Relaxed point defects in Pb2SbI (R-3m)

Each is one defect in a periodic cell, named by the atoms that it adds and removes. Nearby atoms may have rearranged, and its site needn't be the most stable one. Unless it was free, the lattice is the bulk crystal's, which may come from another functional.

One interstitial Co atom (CoI12Pb24Sb12, charge +3, atomic moments summing to 3.2 μB), relaxed in r2SCAN+rVV10:
49
Lattice="-9.2028 2.6566 -7.7628 -2.3007 -9.2981 -7.7628 -11.5035 1.3283 7.7628" pbc="T T T"
Sb -11.478 -6.629 -15.422
I -11.541 -3.983 -11.62
Pb -11.508 -6.653 -9.435
Pb -6.992 -6.707 -9.418
Pb -9.32 -2.692 -9.424
Pb -13.793 -2.614 -9.409
Sb -4.653 -5.367 -7.811
Sb -18.44 -5.275 -7.779
Sb -13.81 -5.267 -7.807
Sb -9.213 -5.314 -7.755
Sb -6.974 -1.351 -7.817
Sb -11.531 -1.36 -7.678
Sb -16.129 -1.347 -7.713
Pb -16.102 -3.993 -6.09
Pb -6.901 -3.985 -6.145
Pb -9.219 -0.02 -6.052
Pb -9.228 -7.972 -6.043
Pb -4.621 -7.975 -6.044
Pb -20.655 -3.965 -6.017
Pb -11.524 -4.003 -6.044
Pb -13.849 -0.021 -6.018
I -16.113 -6.825 -3.924
I -11.514 -6.645 -3.86
I -6.922 -6.632 -3.851
I -13.82 -2.7 -3.861
I -4.487 -2.584 -3.928
I -16.15 1.333 -3.86
I -6.909 1.281 -3.863
I -18.399 -2.658 -3.848
I -9.201 -2.667 -3.849
I -11.522 1.309 -3.842
Pb -9.169 -5.29 -1.732
Pb -13.832 2.689 -1.65
Pb -13.798 -5.366 -1.63
Pb -16.152 -1.359 -1.641
Pb -11.482 -1.38 -1.647
Pb -6.849 -1.341 -1.636
Pb -18.445 2.69 -1.633
Pb -2.297 -1.323 -1.404
Sb -11.49 -4.042 -0.01
Sb -9.164 -0.037 -0.036
Sb -13.801 -0.003 0.096
Sb -4.637 0.001 0.091
Pb -13.826 -2.866 1.543
Pb -16.299 1.411 1.531
Pb -11.314 1.433 1.549
Pb -9.205 -2.664 1.672
Co -13.845 -0.003 2.753
I -11.676 -1.238 3.827

One interstitial Co atom (CoI12Pb24Sb12, charge +1, atomic moments summing to 1.9 μB), loosely relaxed in r2SCAN+rVV10:
49
Lattice="-9.2028 2.6566 -7.7628 -2.3007 -9.2981 -7.7628 -11.5035 1.3283 7.7628" pbc="T T T"
Sb -11.481 -6.641 -15.454
I -11.522 -4.038 -11.602
Pb -11.512 -6.666 -9.379
Pb -6.935 -6.692 -9.4
Pb -9.301 -2.693 -9.42
Pb -13.806 -2.638 -9.38
Sb -18.438 -5.29 -7.79
Sb -13.811 -5.291 -7.77
Sb -4.625 -5.346 -7.775
Sb -6.962 -1.341 -7.815
Sb -9.191 -5.32 -7.743
Sb -11.511 -1.371 -7.676
Sb -16.12 -1.349 -7.705
Pb -4.623 -7.976 -6.06
Pb -20.701 -3.968 -6.052
Pb -16.121 -4.013 -6.063
Pb -6.894 -3.971 -6.106
Pb -9.218 -0.01 -6.055
Pb -9.219 -7.978 -6.037
Pb -11.515 -4.015 -6.04
Pb -13.836 -0.021 -6.029
I -16.093 -6.825 -3.888
I -6.89 -6.606 -3.883
I -18.409 -2.682 -3.868
I -13.809 -2.692 -3.863
I -9.166 -2.677 -3.874
I -4.472 -2.585 -3.883
I -16.12 1.323 -3.855
I -6.905 1.306 -3.852
I -11.493 -6.643 -3.843
I -11.5 1.323 -3.845
Pb -9.206 -5.269 -1.663
Pb -16.185 -1.379 -1.652
Pb -11.439 -1.373 -1.676
Pb -18.459 2.671 -1.678
Pb -13.829 2.732 -1.66
Pb -13.805 -5.342 -1.628
Pb -6.867 -1.343 -1.631
Pb -2.303 -1.346 -1.462
Sb -13.787 -0.017 -0.091
Sb -11.5 -3.999 0.009
Sb -9.164 -0.051 0.004
Sb -4.63 -0.007 0.075
Pb -16.324 1.422 1.571
Pb -11.394 1.376 1.626
Pb -13.835 -2.796 1.661
Pb -9.222 -2.667 1.721
Co -14.012 0.074 2.434
I -11.636 -1.27 3.861

One interstitial Co atom (CoI12Pb24Sb12, atomic moments summing to 1.2 μB), loosely relaxed in r2SCAN+rVV10:
49
Lattice="-9.2028 2.6566 -7.7628 -2.3007 -9.2981 -7.7628 -11.5035 1.3283 7.7628" pbc="T T T"
Sb -11.467 -6.644 -15.473
I -11.527 -4.043 -11.614
Pb -11.522 -6.678 -9.384
Pb -6.901 -6.667 -9.371
Pb -13.798 -2.684 -9.361
Pb -9.264 -2.703 -9.419
Sb -18.397 -5.264 -7.801
Sb -6.969 -1.377 -7.817
Sb -13.815 -5.319 -7.733
Sb -9.199 -5.345 -7.74
Sb -4.592 -5.32 -7.742
Sb -11.498 -1.384 -7.683
Sb -16.099 -1.343 -7.727
Pb -4.6 -7.969 -6.062
Pb -20.691 -3.974 -6.063
Pb -16.108 -4.006 -6.088
Pb -6.905 -3.98 -6.107
Pb -13.819 -0.02 -6.054
Pb -9.2 -0.024 -6.055
Pb -9.222 -7.984 -6.032
Pb -11.51 -4.027 -6.032
I -16.108 -6.861 -3.899
I -6.869 -6.6 -3.902
I -18.414 -2.686 -3.879
I -13.791 -2.69 -3.866
I -9.151 -2.657 -3.9
I -4.457 -2.579 -3.884
I -16.115 1.316 -3.864
I -11.502 1.309 -3.866
I -11.496 -6.656 -3.846
I -6.976 1.364 -3.763
Pb -9.226 -5.285 -1.651
Pb -16.196 -1.386 -1.661
Pb -13.826 2.754 -1.678
Pb -13.816 -5.33 -1.625
Pb -11.468 -1.361 -1.629
Pb -6.888 -1.335 -1.619
Pb -18.421 2.646 -1.646
Pb -2.293 -1.363 -1.474
Sb -13.807 0.012 -0.178
Sb -11.505 -4.005 0.002
Sb -9.167 -0.043 0.02
Sb -4.614 -0.002 0.063
Pb -13.802 -2.656 1.699
Pb -9.208 -2.683 1.685
Pb -11.495 1.292 1.662
Pb -16.37 1.453 1.675
Co -14.17 0.123 2.305
I -11.543 -1.305 3.897

One interstitial Co atom (CoI23Pb46Sb23, charge -1), loosely relaxed in r2SCAN+rVV10:
93
Lattice="0 2.6566 15.5255 13.8042 -2.6566 7.7628 11.5035 11.9548 0" pbc="T T T"
Pb 11.568 9.244 1.617
Pb 2.274 1.316 1.685
I 13.898 10.563 3.849
I 4.588 2.633 3.909
I 9.172 2.628 3.909
I 6.871 6.606 3.88
I 11.515 6.6 3.883
I 18.382 10.596 3.937
Pb 4.591 -0.021 6.143
Pb 9.188 -0.037 6.142
Pb 6.886 3.985 6.138
Pb 11.464 3.971 6.131
Pb 16.095 3.967 6.132
Pb 9.241 7.982 6.09
Pb 13.785 7.966 6.132
Pb 11.575 11.898 6.113
Pb 18.396 7.953 6.162
Sb 2.284 1.331 7.8
Sb 6.877 1.33 7.788
Sb 11.471 1.315 7.784
Sb 16.075 1.303 7.765
Sb 4.606 5.333 7.806
Sb 13.743 5.287 7.756
Sb 18.392 5.286 7.791
Sb 9.154 5.369 7.753
Sb 11.49 9.291 7.776
Sb 16.079 9.292 7.806
Sb 20.685 9.291 7.831
Sb 25.285 9.29 7.814
Pb 11.479 -1.307 9.439
Pb 13.765 2.65 9.424
Pb 18.36 2.623 9.416
Pb 4.565 2.678 9.445
Pb 9.154 2.739 9.386
Pb 16.019 6.603 9.384
Pb 20.683 6.603 9.42
Pb 11.445 6.665 9.433
Pb 6.883 6.837 9.394
Pb 13.741 10.634 9.437
Pb 18.341 10.646 9.431
Pb 9.044 10.706 9.356
I 9.168 0.246 11.606
I 11.493 4.016 11.64
I 16.061 3.95 11.643
I 6.877 4.062 11.615
I 23.215 7.846 11.555
I 18.237 7.858 11.574
I 13.809 0 11.666
I 2.237 3.95 11.654
I 13.759 7.938 11.651
I 9.187 7.963 11.684
I 11.48 11.964 11.701
I 16.063 11.957 11.662
Pb 20.756 9.312 13.137
Pb 16.122 1.33 13.93
Pb 6.912 1.371 13.884
Pb 11.502 1.373 13.897
Pb 4.595 5.275 13.875
Pb 9.208 5.276 13.884
Pb 13.829 5.277 13.931
Pb 18.367 5.293 13.875
Pb 6.919 9.246 13.908
Pb 16.117 9.216 13.858
Pb 11.525 9.263 13.897
Pb 13.782 13.246 13.892
Sb 20.687 6.74 15.333
Sb 18.493 10.566 15.309
Sb 22.97 10.577 15.316
Sb 4.569 2.627 15.544
Sb 13.859 10.589 15.513
Sb 13.795 2.628 15.584
Sb 9.189 2.652 15.551
Sb 6.876 6.598 15.551
Sb 11.497 6.621 15.555
Sb 16.104 6.622 15.561
Co 20.745 9.311 15.622
Sb 9.207 10.599 15.559
Pb 13.66 -0.084 17.148
Pb 18.501 8.036 17.126
Pb 20.704 11.784 17.093
Pb 16.245 11.87 17.112
Pb 6.867 3.933 17.19
Pb 11.462 3.957 17.2
Pb 16.08 3.988 17.21
Pb 9.17 7.938 17.186
Pb 13.798 7.956 17.186
I 13.779 5.308 19.44
I 16.125 9.296 19.446
I 11.498 1.301 19.459
I 18.394 5.313 19.454
I 20.694 9.292 19.52
Pb 13.782 2.62 21.646
Pb 23.003 10.603 21.692
